Relaxed structures from a DFT study of an As dangling bond (backed by two Ga and one Al) near the interface of Al2O3 on As-terminated GaAs(001)

They can include metastable forms and reference structures, such as a clean host or a free molecule. Learned potentials proposed many of the starting structures, and made any amorphous part.

A reaction's end (Al56As56Ga48H5O78, net moment 1 μB), relaxed in r2SCAN:
243
Lattice="11.3358 0 0 0 11.3358 0 -0.0883 -0.3394 31.3893" pbc="T T T"
As 10.278 4.186 0.166
As 0.992 6.41 0.211
As 3.607 3.52 0.258
As 0.827 0.421 0.374
As 7.361 7.323 0.417
As 10.288 10.02 0.557
As 4.791 10.176 0.743
As 6.512 0.587 0.938
Ga 8.514 5.382 1.511
Ga 2.599 5.271 1.641
Ga 11.201 2.541 1.665
Ga 0.042 8.008 1.738
Ga 5.326 2.68 1.771
Ga 2.703 11.036 1.901
Ga 5.749 8.206 1.957
Ga 8.522 10.922 2.081
As 7.035 3.971 3.015
As 4.127 6.726 3.071
As 1.321 3.855 3.211
As 9.823 6.736 3.17
As 1.387 9.473 3.229
As 4.084 1.173 3.311
As 9.876 1.187 3.263
As 7.087 9.547 3.479
Ga 5.601 5.352 4.502
Ga 8.376 2.586 4.596
Ga 11.239 5.305 4.58
Ga 2.804 8.085 4.639
Ga 11.304 10.988 4.608
Ga 2.702 2.556 4.736
Ga 5.569 11.055 4.693
Ga 8.513 8.078 4.755
As 9.822 3.935 6.047
As 4.213 3.968 6.03
As 1.349 6.697 6.03
As 4.171 9.568 6.05
As 1.334 1.058 6.087
As 7.019 1.135 6.051
As 6.991 6.694 6.057
As 9.907 9.587 6.07
Ga 5.6 2.54 7.464
Ga 11.236 2.487 7.463
Ga 2.779 5.334 7.477
Ga 8.418 5.316 7.491
Ga 11.312 8.146 7.459
Ga 5.607 8.166 7.46
Ga 2.768 10.982 7.493
Ga 8.449 11.012 7.452
As 4.203 1.094 8.869
As 9.846 1.076 8.901
As 1.348 3.896 8.869
As 7.014 3.909 8.912
As 4.19 6.765 8.89
As 9.862 6.752 8.863
As 1.364 9.549 8.897
As 7.034 9.584 8.867
Ga 2.777 2.492 10.298
Ga 8.431 2.492 10.322
Ga 11.263 5.32 10.281
Ga 5.614 5.358 10.304
Ga 2.78 8.16 10.332
Ga 8.452 8.159 10.29
Ga 5.636 11.027 10.288
Ga 11.266 10.958 10.295
As 1.363 1.036 11.678
As 4.2 3.944 11.7
As 9.816 3.95 11.716
As 1.355 6.706 11.715
As 7.055 6.744 11.732
As 4.214 9.614 11.693
As 9.839 9.56 11.734
As 7.055 1.069 11.754
Ga 11.228 2.452 13.012
Ga 5.659 2.571 13.103
Ga 11.235 8.087 13.112
Ga 5.657 8.223 13.081
Ga 2.809 11.01 13.141
Ga 2.776 5.313 13.162
Ga 8.422 5.334 13.242
Ga 8.465 10.979 13.212
As 1.337 3.767 14.434
As 9.93 1.09 14.538
As 4.236 1.193 14.485
As 4.267 6.813 14.499
As 1.359 9.494 14.457
As 7.015 9.541 14.618
As 7.012 3.891 14.682
As 9.884 6.728 14.665
Ga 11.208 5.035 15.902
Ga 2.808 8.179 15.918
Ga 0.093 10.976 15.9
Ga 5.642 11.137 15.902
Ga 2.776 2.498 15.993
Ga 5.468 5.312 16.024
Ga 8.515 2.432 16.077
Ga 8.521 8.224 16.121
As 1.895 6.069 17.01
As 9.567 10.143 17.144
As 3.689 10.197 17.151
As 1.835 0.609 17.398
As 3.678 4.349 17.439
As 7.027 1.021 17.541
As 10.118 3.579 17.495
As 7.05 6.678 17.499
H 5.93 2.106 17.722
H 1.404 6.298 18.425
Al 8.707 5.205 18.587
Al 10.053 9.831 19.406
Al 4.257 10.25 19.493
O 9.754 6.106 19.683
Al 6.415 7.386 19.718
O 10.921 8.321 19.95
O 5.086 8.723 20.01
O 5.323 0.276 20.087
O 8.424 10.124 20.115
O 8.199 4.337 20.151
O 2.257 7.485 20.227
O 2.591 10.303 20.17
Al 7.284 0.119 20.275
O 2.745 1.984 20.252
Al 1.496 0.564 20.391
O 5.496 3.237 20.407
O 5.151 6.247 20.447
Al 1.212 9.064 20.385
O 0.078 10.645 20.406
O 8.274 1.594 20.548
Al 4.46 1.785 20.562
O 0.277 1.956 20.6
O 0.374 4.624 20.611
Al 3.963 7.541 20.699
Al 7.262 3.06 20.804
O 2.862 4.678 20.801
Al 1.566 5.905 20.778
O 7.766 7.736 20.786
Al 1.553 3.263 20.928
Al 9.906 4.752 20.917
Al 9.615 7.412 20.913
Al 4.613 4.686 21.121
Al 10.001 1.654 21.274
Al 7.894 9.232 21.851
O 9.715 3.262 22.058
O 9.628 8.895 22.141
O 7.222 10.915 22.108
O 9.762 6.049 22.168
O 1.089 9.045 22.161
O 1.797 0.612 22.267
O 4.42 1.69 22.334
O 3.791 7.705 22.434
Al 10.958 10.116 22.371
O 10.156 0.393 22.484
O 1.345 6.361 22.5
O 7.032 2.897 22.581
O 4.876 4.509 22.838
O 1.507 3.444 22.88
O 4.165 10.231 22.945
Al 3.428 0.38 23.008
Al 2.097 7.902 23.01
O 6.706 8.517 23.157
Al 4.964 8.798 23.259
Al 5.469 2.604 23.431
Al 8.59 3.058 23.41
Al 1.376 1.796 23.549
Al 7.531 0.219 23.739
Al 1.336 5.059 23.703
Al 9.563 5.931 23.896
O 8.657 1.541 24.222
O 11.234 10.328 24.174
O 6.032 0.93 24.354
O 8.519 4.505 24.362
Al 10.068 0.4 24.506
O 2.768 1.126 24.485
O 8.771 7.387 24.452
O -0.012 1.794 24.574
Al 4.639 5.051 24.57
O 2.807 5.607 24.561
O 8.677 10.407 24.551
O 11.124 5.378 24.654
O 2.087 8.471 24.667
Al 6.766 7.658 24.81
O 4.994 3.315 24.943
O 4.952 8.232 24.932
O 6.311 5.926 25
Al 9.134 8.883 25.336
Al 0.805 9.512 25.383
Al 7.524 4.891 25.83
Al 3.514 8.998 25.802
O 4.276 10.592 25.945
Al 5.636 0.365 25.989
Al 2.882 0.537 26.172
Al 0.01 1.982 26.342
O 7.588 8.513 26.263
O 10.752 8.746 26.275
Al 2.788 6.041 26.351
O 1.933 10.342 26.384
O 10.332 0.516 26.483
O 4.198 5.042 26.471
Al 10.852 5.142 26.508
O 8.975 5.627 26.619
Al 4.768 3.387 26.72
O 4.487 1.515 26.832
O 1.725 1.857 26.803
O 7.012 0.059 26.925
O 10.633 3.454 26.921
O 1.209 5.597 26.92
O 6.596 3.828 26.964
O 3.204 7.685 26.968
Al 7.721 8.41 27.993
Al 11.141 8.692 28.089
Al 10.35 0.329 28.251
O 3.791 3.154 28.413
Al 8.869 5.683 28.417
Al 1.758 2.355 28.542
O 10.621 5.494 28.473
O 7.44 6.753 28.536
Al 6.959 0.141 28.64
O 9.426 8.634 28.596
Al 4.468 1.405 28.744
O 11.21 1.782 28.732
Al 6.863 3.577 28.733
O 1.059 7.615 28.656
O 0.208 10.351 28.653
Al 2.976 7.712 28.764
Al 10.582 3.542 28.945
O 8.55 4.018 28.912
Al 1.101 5.729 28.861
O 5.158 -0.232 28.996
O 6.274 1.936 28.994
O 8.825 0.061 29.106
O 2.679 0.89 29.061
O 1.102 3.892 29.075
O 2.95 5.899 29.071
O 7.142 9.563 29.221
O 4.857 7.814 29.284
O 5.696 4.855 29.395
O 2.943 9.441 29.365
Al 3.932 4.485 29.633
Al 1.755 10.755 29.559
Al 4.745 9.563 29.742
Al 6.096 6.577 29.755
Al 8.831 9.775 29.931
H 9.795 6.374 30.237
H 9.12 6.669 30.428
H 6.801 0.409 30.868

A reaction's end (Al56As56Ga48H5O78, net moment 1 μB), relaxed in r2SCAN:
243
Lattice="11.3358 0 0 0 11.3358 0 -0.0883 -0.3394 31.3893" pbc="T T T"
As 10.158 3.964 0.185
As 3.604 3.586 0.29
As 7.491 7.268 0.321
As 1.071 0.476 0.422
H 11.219 5.011 0.421
As 1.812 7.216 0.385
As 10.25 10.037 0.51
As 4.885 10.151 0.724
As 6.566 0.6 0.912
Ga 8.507 5.384 1.556
Ga 0.051 2.435 1.678
Ga 5.371 2.691 1.742
Ga 2.787 5.384 1.728
Ga 0.058 8.194 1.793
Ga 5.907 8.204 1.901
Ga 2.855 11.083 1.903
Ga 8.581 10.92 2.046
As 7.078 3.956 3.036
As 9.923 6.737 3.131
As 4.297 6.784 3.138
As 1.395 3.921 3.175
As 4.201 1.198 3.333
As 9.951 1.177 3.256
As 1.483 9.568 3.274
As 7.167 9.562 3.466
Ga 8.471 2.584 4.593
Ga 11.313 5.324 4.587
Ga 5.707 5.368 4.552
Ga 2.885 8.134 4.65
Ga 0.047 11.035 4.638
Ga 2.783 2.599 4.706
Ga 8.608 8.1 4.724
Ga 5.663 11.065 4.705
As 4.284 3.988 6.039
As 9.892 3.955 6.048
As 1.43 6.72 6.024
As 1.413 1.117 6.09
As 7.11 1.146 6.059
As 7.099 6.726 6.067
As 4.25 9.601 6.069
As 9.987 9.602 6.068
Ga 5.67 2.548 7.461
Ga 11.306 2.518 7.473
Ga 8.496 5.334 7.504
Ga 2.846 5.354 7.481
Ga 0.049 8.162 7.457
Ga 5.684 8.186 7.462
Ga 2.835 11.019 7.493
Ga 8.525 11.02 7.459
As 4.268 1.117 8.877
As 9.915 1.095 8.903
As 1.412 3.922 8.88
As 7.076 3.927 8.91
As 4.258 6.785 8.89
As 9.934 6.772 8.871
As 1.427 9.575 8.893
As 7.102 9.602 8.876
Ga 2.834 2.51 10.303
Ga 8.487 2.505 10.32
Ga -0.014 5.337 10.291
Ga 5.671 5.37 10.305
Ga 2.837 8.18 10.326
Ga 8.51 8.171 10.295
Ga -0.012 10.972 10.298
Ga 5.692 11.04 10.291
As 1.415 1.052 11.681
As 4.251 3.961 11.705
As 9.865 3.966 11.718
As 1.407 6.728 11.717
As 7.106 6.757 11.735
As 4.263 9.63 11.694
As 9.89 9.576 11.737
As 7.106 1.085 11.755
Ga 11.27 2.461 13.012
Ga 5.702 2.58 13.104
Ga 11.276 8.098 13.113
Ga 5.698 8.231 13.079
Ga 2.851 11.021 13.142
Ga 2.816 5.326 13.162
Ga 8.465 5.343 13.244
Ga 8.505 10.989 13.212
As 1.371 3.782 14.435
As 9.964 1.102 14.538
As 4.273 1.204 14.486
As 4.3 6.826 14.498
As 1.394 9.506 14.457
As 7.047 9.554 14.616
As 7.047 3.901 14.683
As 9.919 6.741 14.67
Ga 11.235 5.042 15.904
Ga 2.837 8.187 15.917
Ga 0.121 10.985 15.898
Ga 5.668 11.142 15.905
Ga 2.806 2.504 15.989
Ga 5.492 5.319 16.017
Ga 8.541 2.435 16.078
Ga 8.544 8.235 16.12
As 1.925 6.071 17.01
As 3.706 10.206 17.15
As 9.586 10.157 17.139
As 1.856 0.619 17.393
As 3.708 4.353 17.437
As 7.043 1.03 17.545
As 10.132 3.592 17.496
As 7.045 6.697 17.495
H 5.944 2.115 17.717
H 1.436 6.296 18.427
Al 8.687 5.203 18.567
Al 10.029 9.833 19.405
Al 4.229 10.249 19.498
O 9.723 6.105 19.669
Al 6.379 7.383 19.714
O 10.89 8.319 19.951
O 5.054 8.721 20.019
O 5.297 0.276 20.086
O 8.171 4.324 20.13
O 8.396 10.116 20.109
O 2.225 7.486 20.229
O 2.561 10.3 20.173
Al 7.257 0.112 20.269
O 2.709 1.975 20.259
Al 1.463 0.557 20.402
O 5.461 3.232 20.406
O 5.112 6.245 20.443
Al 1.18 9.062 20.391
O 0.048 10.641 20.412
O 8.244 1.586 20.556
Al 4.426 1.779 20.563
O 0.242 1.948 20.597
O 0.338 4.617 20.608
Al 3.929 7.541 20.708
Al 7.229 3.054 20.793
O 2.823 4.67 20.796
Al 1.529 5.901 20.761
O 7.726 7.73 20.788
Al 1.515 3.253 20.928
Al 9.87 4.743 20.897
Al 9.576 7.411 20.896
Al 4.575 4.682 21.111
Al 9.97 1.644 21.278
Al 7.854 9.222 21.855
O 9.68 3.257 22.055
O 9.714 6.044 22.141
O 9.589 8.887 22.141
O 7.188 10.904 22.105
O 1.052 9.042 22.169
O 1.75 0.604 22.279
O 4.377 1.685 22.334
O 3.748 7.699 22.444
Al 10.918 10.106 22.382
O 10.129 0.389 22.496
O 1.304 6.355 22.486
O 6.992 2.892 22.573
O 4.829 4.514 22.83
O 1.459 3.422 22.878
O 4.121 10.231 22.949
Al 3.382 0.379 23.015
Al 2.052 7.892 23.019
O 6.655 8.512 23.167
Al 4.912 8.796 23.275
Al 5.431 2.594 23.425
Al 8.55 3.043 23.4
Al 1.319 1.779 23.569
Al 7.489 0.207 23.737
Al 1.295 5.042 23.672
Al 9.503 5.926 23.855
O 8.614 1.532 24.224
O 11.176 10.301 24.191
O 5.989 0.924 24.347
O 8.469 4.499 24.343
O 8.738 7.375 24.449
Al 10.02 0.384 24.528
O 2.722 1.119 24.494
O -0.06 1.771 24.615
Al 4.58 5.046 24.559
O 11.065 5.344 24.595
O 2.744 5.6 24.559
O 8.627 10.394 24.553
O 2.031 8.446 24.683
Al 6.708 7.655 24.814
O 4.945 3.314 24.93
O 4.895 8.225 24.947
O 6.26 5.921 24.998
Al 9.095 8.871 25.339
Al 0.75 9.491 25.405
Al 7.473 4.88 25.805
Al 3.452 8.991 25.832
Al 5.593 0.353 25.982
O 4.23 10.583 25.955
Al 2.834 0.529 26.182
O 7.545 8.488 26.256
O 10.7 8.73 26.304
Al -0.051 1.942 26.398
Al 10.777 5.096 26.398
Al 2.724 6.041 26.35
O 1.89 10.329 26.384
O 10.272 0.474 26.512
O 4.128 5.028 26.462
O 8.962 5.588 26.598
Al 4.713 3.377 26.704
O 4.45 1.514 26.817
O 1.678 1.858 26.804
O 6.974 0.049 26.909
O 10.587 3.451 26.93
O 6.55 3.819 26.939
O 1.098 5.597 26.873
O 3.131 7.671 26.996
Al 7.677 8.353 27.981
Al 11.077 8.67 28.135
Al 10.29 0.267 28.293
O 3.728 3.135 28.41
Al 8.812 5.618 28.381
Al 1.743 2.352 28.54
O 7.396 6.686 28.498
Al 6.92 0.103 28.625
O 10.531 5.487 28.645
O 9.358 8.58 28.617
Al 4.438 1.379 28.721
O 11.14 1.759 28.706
Al 6.808 3.546 28.703
Al 1.028 5.693 28.738
O 0.99 7.567 28.682
O 0.188 10.323 28.69
Al 2.924 7.681 28.825
Al 10.521 3.519 28.945
O 8.5 3.956 28.89
O 5.128 -0.249 28.983
O 2.663 0.874 29.008
O 6.229 1.915 28.974
O 2.856 5.84 29.013
O 8.751 -0.036 29.125
O 1.034 3.88 29.075
O 7.022 9.48 29.189
O 4.809 7.737 29.309
O 2.948 9.431 29.341
O 5.649 4.817 29.361
Al 3.887 4.472 29.619
Al 1.766 10.747 29.573
Al 4.774 9.515 29.712
Al 6.072 6.522 29.758
Al 8.699 9.656 30.004
H 6.865 0.416 30.843
H 0.801 6.001 30.902

A reaction's end (Al56As56Ga48H5O78, net moment 1 μB), relaxed in r2SCAN:
243
Lattice="11.3358 0 0 0 11.3358 0 -0.0883 -0.3394 31.3893" pbc="T T T"
As 10.291 4.2 0.168
As 1 6.424 0.211
As 3.605 3.522 0.259
As 0.827 0.422 0.374
As 7.361 7.321 0.417
As 10.288 10.02 0.559
As 4.791 10.177 0.744
As 6.512 0.587 0.938
Ga 8.514 5.38 1.511
Ga 2.598 5.272 1.643
Ga 11.202 2.541 1.663
Ga 0.041 8.01 1.743
Ga 5.325 2.681 1.771
Ga 2.704 11.036 1.901
Ga 5.749 8.207 1.957
Ga 8.521 10.923 2.082
As 7.034 3.971 3.016
As 4.127 6.727 3.071
As 1.32 3.855 3.211
As 9.822 6.736 3.171
As 1.387 9.475 3.23
As 4.084 1.173 3.311
As 9.876 1.188 3.262
As 7.086 9.547 3.48
Ga 5.601 5.353 4.503
Ga 8.376 2.587 4.597
Ga 11.239 5.305 4.58
Ga 2.804 8.086 4.639
Ga 11.304 10.99 4.609
Ga 2.703 2.557 4.736
Ga 5.569 11.056 4.693
Ga 8.513 8.079 4.756
As 9.822 3.935 6.048
As 4.213 3.969 6.031
As 1.349 6.697 6.03
As 1.334 1.06 6.087
As 7.019 1.136 6.052
As 6.991 6.695 6.058
As 4.171 9.569 6.05
As 9.907 9.589 6.07
Ga 5.599 2.541 7.464
Ga 11.236 2.487 7.464
Ga 2.779 5.335 7.477
Ga 8.417 5.317 7.492
Ga 11.312 8.147 7.459
Ga 5.606 8.166 7.46
Ga 2.768 10.983 7.493
Ga 8.449 11.013 7.453
As 4.203 1.094 8.87
As 9.847 1.077 8.902
As 1.348 3.896 8.87
As 7.014 3.91 8.912
As 4.19 6.766 8.891
As 9.862 6.753 8.864
As 1.364 9.549 8.898
As 7.034 9.585 8.867
Ga 2.777 2.492 10.298
Ga 8.431 2.493 10.322
Ga 11.263 5.321 10.282
Ga 5.615 5.359 10.305
Ga 2.78 8.161 10.332
Ga 8.452 8.16 10.291
Ga 5.636 11.027 10.288
Ga 11.267 10.958 10.295
As 1.364 1.037 11.678
As 4.201 3.944 11.7
As 9.816 3.951 11.717
As 1.355 6.707 11.716
As 7.056 6.745 11.733
As 4.214 9.615 11.693
As 9.84 9.56 11.734
As 7.056 1.069 11.754
Ga 11.229 2.453 13.012
Ga 5.66 2.571 13.103
Ga 11.236 8.087 13.112
Ga 5.658 8.223 13.082
Ga 2.81 11.011 13.141
Ga 2.777 5.314 13.162
Ga 8.423 5.335 13.242
Ga 8.466 10.98 13.213
As 1.338 3.768 14.434
As 9.931 1.091 14.538
As 4.237 1.193 14.485
As 4.268 6.813 14.5
As 1.361 9.495 14.457
As 7.016 9.542 14.618
As 7.013 3.891 14.682
As 9.885 6.728 14.666
Ga 11.21 5.036 15.902
Ga 2.81 8.18 15.918
Ga 0.095 10.977 15.9
Ga 5.643 11.137 15.902
Ga 2.778 2.498 15.993
Ga 5.469 5.312 16.024
Ga 8.517 2.433 16.077
Ga 8.523 8.225 16.121
As 1.896 6.069 17.01
As 9.569 10.143 17.145
As 3.69 10.198 17.151
As 1.837 0.61 17.398
As 3.679 4.349 17.439
As 7.029 1.021 17.541
As 10.12 3.58 17.495
As 7.051 6.678 17.5
H 5.931 2.106 17.722
H 1.406 6.299 18.425
Al 8.708 5.206 18.587
Al 10.055 9.832 19.406
Al 4.258 10.251 19.494
O 9.755 6.107 19.683
Al 6.417 7.387 19.719
O 10.923 8.322 19.951
O 5.087 8.724 20.01
O 5.325 0.277 20.087
O 8.426 10.125 20.115
O 8.2 4.338 20.152
O 2.258 7.486 20.227
O 2.593 10.304 20.17
Al 7.286 0.12 20.276
O 2.746 1.985 20.253
Al 1.497 0.565 20.392
O 5.498 3.238 20.408
O 5.152 6.248 20.447
Al 1.213 9.065 20.385
O 0.08 10.646 20.406
O 8.275 1.595 20.549
Al 4.461 1.786 20.563
O 0.279 1.957 20.601
O 0.375 4.625 20.612
Al 3.964 7.542 20.699
Al 7.263 3.061 20.805
O 2.864 4.679 20.801
Al 1.567 5.906 20.778
O 7.768 7.737 20.786
Al 1.555 3.264 20.929
Al 9.907 4.753 20.918
Al 9.616 7.413 20.913
Al 4.615 4.687 21.122
Al 10.003 1.655 21.274
Al 7.895 9.233 21.851
O 9.716 3.263 22.059
O 9.63 8.896 22.141
O 7.223 10.916 22.108
O 9.763 6.05 22.169
O 1.09 9.047 22.162
O 1.798 0.612 22.268
O 4.422 1.691 22.334
O 3.792 7.706 22.435
Al 10.959 10.117 22.371
O 10.158 0.394 22.485
O 1.346 6.362 22.501
O 7.034 2.898 22.582
O 4.877 4.511 22.838
O 1.508 3.445 22.88
O 4.167 10.232 22.945
Al 3.429 0.381 23.008
Al 2.098 7.903 23.011
O 6.707 8.518 23.158
Al 4.966 8.799 23.26
Al 5.471 2.604 23.431
Al 8.592 3.059 23.411
Al 1.377 1.796 23.549
Al 7.533 0.22 23.739
Al 1.337 5.06 23.704
Al 9.564 5.932 23.896
O 8.659 1.543 24.223
O 11.235 10.329 24.174
O 6.034 0.931 24.355
O 8.521 4.506 24.364
Al 10.069 0.402 24.507
O 2.769 1.127 24.485
O 8.772 7.388 24.453
O -0.011 1.795 24.575
Al 4.64 5.051 24.57
O 2.809 5.608 24.562
O 8.678 10.408 24.551
O 11.125 5.379 24.654
O 2.089 8.472 24.668
Al 6.768 7.659 24.81
O 4.995 3.316 24.943
O 4.954 8.233 24.932
O 6.312 5.926 25.002
Al 9.136 8.883 25.336
Al 0.807 9.513 25.384
Al 7.526 4.893 25.832
Al 3.516 8.999 25.802
O 4.277 10.593 25.946
Al 5.638 0.366 25.99
Al 2.883 0.538 26.172
Al 0.011 1.983 26.343
O 7.589 8.514 26.263
O 10.753 8.747 26.275
Al 2.79 6.042 26.351
O 1.934 10.343 26.385
O 10.333 0.517 26.483
O 4.199 5.042 26.472
Al 10.853 5.143 26.508
O 8.976 5.628 26.622
Al 4.77 3.388 26.72
O 4.488 1.516 26.833
O 1.727 1.858 26.803
O 7.013 0.06 26.925
O 10.635 3.455 26.922
O 1.211 5.598 26.92
O 6.597 3.829 26.965
O 3.206 7.686 26.968
Al 7.722 8.409 27.992
Al 11.142 8.692 28.089
Al 10.352 0.33 28.252
O 3.791 3.153 28.414
Al 8.871 5.685 28.42
Al 1.762 2.356 28.542
O 10.624 5.495 28.473
O 7.439 6.753 28.534
Al 6.961 0.142 28.64
O 9.427 8.632 28.597
Al 4.47 1.405 28.744
O 11.212 1.783 28.732
Al 6.864 3.578 28.733
O 1.06 7.616 28.655
O 0.209 10.351 28.654
Al 2.978 7.712 28.765
Al 10.584 3.543 28.946
O 8.551 4.019 28.913
Al 1.103 5.73 28.859
O 5.16 -0.231 28.996
O 6.275 1.937 28.994
O 8.826 0.06 29.107
O 2.68 0.89 29.062
O 1.104 3.893 29.075
O 2.951 5.899 29.07
O 7.143 9.562 29.22
O 4.858 7.814 29.285
O 5.696 4.854 29.395
O 2.944 9.442 29.365
Al 3.933 4.485 29.634
Al 1.756 10.756 29.559
Al 4.746 9.563 29.743
Al 6.096 6.577 29.754
Al 8.832 9.774 29.931
H 9.779 6.357 30.229
H 9.105 6.655 30.416
H 6.802 0.41 30.868

A reaction's end (Al56As56Ga48H5O78, net moment 1 μB), relaxed in r2SCAN:
243
Lattice="11.3358 0 0 0 11.3358 0 -0.0883 -0.3394 31.3893" pbc="T T T"
As 10.095 4.044 0.164
As 3.582 3.556 0.291
H 11.21 5.19 0.332
As 1.197 6.645 0.273
As 7.397 7.391 0.343
As 0.806 0.417 0.369
As 10.261 10.022 0.555
As 4.777 10.188 0.74
As 6.493 0.601 0.932
Ga 8.45 5.469 1.514
Ga 11.206 2.519 1.716
Ga 2.669 5.318 1.714
Ga 5.312 2.697 1.77
Ga 0.016 8.087 1.814
Ga 5.776 8.209 1.914
Ga 2.699 11.061 1.892
Ga 8.503 10.931 2.077
As 7.018 4.001 3.014
As 4.161 6.774 3.114
As 1.311 3.891 3.212
As 9.816 6.748 3.18
As 4.077 1.191 3.312
As 9.856 1.186 3.283
As 1.395 9.523 3.266
As 7.069 9.562 3.474
Ga 5.607 5.374 4.526
Ga 8.368 2.617 4.597
Ga 11.231 5.325 4.6
Ga 11.298 11.016 4.637
Ga 2.698 2.579 4.732
Ga 2.805 8.116 4.662
Ga 5.565 11.075 4.693
Ga 8.502 8.11 4.755
As 7.013 1.16 6.049
As 4.206 3.989 6.035
As 1.346 6.72 6.038
As 1.332 1.091 6.097
As 9.814 3.954 6.056
As 6.998 6.718 6.069
As 4.173 9.597 6.065
As 9.901 9.606 6.079
Ga 11.232 2.511 7.475
Ga 5.594 2.561 7.467
Ga 8.417 5.338 7.505
Ga 2.776 5.356 7.485
Ga 5.607 8.188 7.469
Ga 11.307 8.167 7.469
Ga 2.765 11.009 7.502
Ga 8.443 11.038 7.455
As 4.201 1.117 8.875
As 9.842 1.097 8.905
As 1.346 3.918 8.876
As 7.009 3.929 8.915
As 4.188 6.786 8.894
As 9.861 6.772 8.872
As 1.361 9.571 8.9
As 7.033 9.608 8.87
Ga 2.775 2.514 10.304
Ga 8.427 2.512 10.326
Ga 11.262 5.34 10.291
Ga 5.612 5.378 10.308
Ga 2.778 8.182 10.336
Ga 8.449 8.181 10.296
Ga 5.633 11.047 10.293
Ga 11.263 10.978 10.299
As 1.361 1.055 11.678
As 4.199 3.964 11.702
As 9.813 3.969 11.718
As 1.355 6.726 11.718
As 7.053 6.764 11.733
As 4.212 9.634 11.694
As 9.838 9.579 11.736
As 7.054 1.086 11.757
Ga 11.225 2.468 13.013
Ga 5.657 2.589 13.105
Ga 11.234 8.105 13.114
Ga 5.655 8.242 13.084
Ga 2.807 11.03 13.143
Ga 2.776 5.332 13.167
Ga 8.419 5.353 13.243
Ga 8.463 10.995 13.216
As 1.336 3.784 14.43
As 9.929 1.105 14.536
As 4.234 1.211 14.483
As 4.269 6.831 14.501
As 1.359 9.511 14.455
As 7.014 9.557 14.62
As 7.011 3.908 14.679
As 9.882 6.745 14.663
Ga 11.206 5.05 15.898
Ga 2.809 8.198 15.918
Ga 0.092 10.991 15.901
Ga 5.642 11.157 15.901
Ga 2.773 2.514 15.993
Ga 5.469 5.328 16.027
Ga 8.514 2.446 16.073
Ga 8.522 8.238 16.126
As 1.89 6.088 17.001
As 3.691 10.215 17.147
As 9.566 10.158 17.145
As 1.834 0.624 17.396
As 3.673 4.368 17.436
As 7.026 1.041 17.536
As 10.127 3.583 17.485
As 7.06 6.678 17.498
H 5.929 2.128 17.711
H 1.395 6.322 18.412
Al 8.716 5.199 18.592
Al 10.051 9.831 19.408
Al 4.259 10.249 19.493
O 9.763 6.097 19.686
Al 6.415 7.383 19.715
O 10.917 8.317 19.939
O 5.082 8.717 19.997
O 5.328 0.275 20.084
O 8.419 10.121 20.108
O 8.208 4.328 20.152
O 2.253 7.471 20.218
O 2.59 10.294 20.159
Al 7.285 0.117 20.29
O 2.747 1.977 20.251
Al 1.496 0.557 20.398
O 5.504 3.235 20.412
O 5.151 6.242 20.439
Al 1.21 9.054 20.376
O 0.081 10.638 20.401
O 8.275 1.591 20.559
Al 4.464 1.785 20.562
O 0.277 1.95 20.612
O 0.378 4.614 20.613
Al 3.96 7.535 20.688
Al 7.27 3.059 20.821
O 2.869 4.668 20.807
Al 1.57 5.893 20.785
O 7.768 7.73 20.778
Al 1.557 3.254 20.938
Al 9.91 4.745 20.928
Al 9.616 7.405 20.912
Al 4.621 4.684 21.128
Al 10.001 1.652 21.292
Al 7.891 9.222 21.851
O 9.713 3.26 22.076
O 9.628 8.886 22.13
O 7.222 10.907 22.107
O 9.759 6.043 22.171
O 1.091 9.032 22.152
O 1.808 0.6 22.265
O 4.426 1.69 22.333
O 3.786 7.698 22.422
Al 10.96 10.099 22.368
O 10.161 0.375 22.482
O 1.345 6.349 22.502
O 7.041 2.902 22.597
O 4.898 4.511 22.84
O 1.511 3.433 22.886
O 4.18 10.225 22.92
Al 3.441 0.371 23.004
Al 2.096 7.89 23.007
O 6.702 8.502 23.144
Al 4.962 8.785 23.251
Al 5.473 2.602 23.435
Al 8.592 3.067 23.443
Al 1.387 1.781 23.548
Al 7.535 0.215 23.737
Al 1.34 5.051 23.713
Al 9.569 5.923 23.903
O 8.666 1.532 24.22
O 11.234 10.299 24.169
O 6.034 0.924 24.348
O 8.534 4.506 24.41
O 8.773 7.38 24.442
Al 10.07 0.376 24.492
O 2.776 1.108 24.482
O 2.828 5.601 24.547
O 8.681 10.396 24.529
O -0.001 1.752 24.569
Al 4.664 5.044 24.577
O 11.13 5.379 24.653
O 2.089 8.458 24.664
Al 6.77 7.647 24.799
O 4.966 3.299 24.94
O 4.944 8.211 24.919
O 6.327 5.917 25.018
Al 9.136 8.874 25.325
Al 0.804 9.493 25.387
Al 3.515 8.978 25.798
Al 7.559 4.933 25.907
O 4.28 10.572 25.931
Al 5.637 0.35 25.979
Al 2.887 0.514 26.165
O 7.575 8.537 26.221
Al 0.012 1.932 26.335
Al 2.8 6.026 26.328
O 10.753 8.722 26.27
O 1.938 10.321 26.386
O 10.327 0.468 26.47
O 4.206 5.032 26.479
Al 10.823 5.134 26.517
Al 4.774 3.374 26.718
O 9.003 5.658 26.695
O 4.484 1.493 26.827
O 1.724 1.816 26.81
O 7.013 0.048 26.912
O 10.641 3.418 26.863
O 1.231 5.545 26.886
O 6.592 3.808 26.956
O 3.201 7.666 26.967
Al 7.686 8.35 27.943
Al 11.117 8.636 28.086
Al 10.322 0.273 28.239
O 3.804 3.124 28.421
O 10.676 5.4 28.446
O 7.292 6.704 28.371
Al 1.734 2.309 28.548
Al 6.952 0.097 28.626
Al 8.903 5.732 28.623
O 1.048 7.559 28.644
O 9.393 8.591 28.56
Al 4.472 1.379 28.728
O 11.172 1.745 28.696
Al 6.897 3.537 28.705
O 0.189 10.302 28.656
Al 10.537 3.515 28.817
O 8.602 3.915 28.831
Al 1.113 5.656 28.781
Al 2.96 7.677 28.764
O 5.144 -0.263 28.984
O 6.279 1.9 28.989
O 8.806 -0.008 29.114
O 2.672 0.866 29.08
O 1.089 3.834 29.104
O 2.938 5.855 29.079
O 7.103 9.508 29.186
O 4.806 7.777 29.316
O 5.718 4.802 29.423
O 2.918 9.411 29.372
Al 1.737 10.727 29.546
Al 3.95 4.453 29.632
Al 6.096 6.553 29.691
Al 4.73 9.533 29.735
Al 8.787 9.677 29.915
H 9.098 6.293 30.104
H 6.778 0.42 30.863
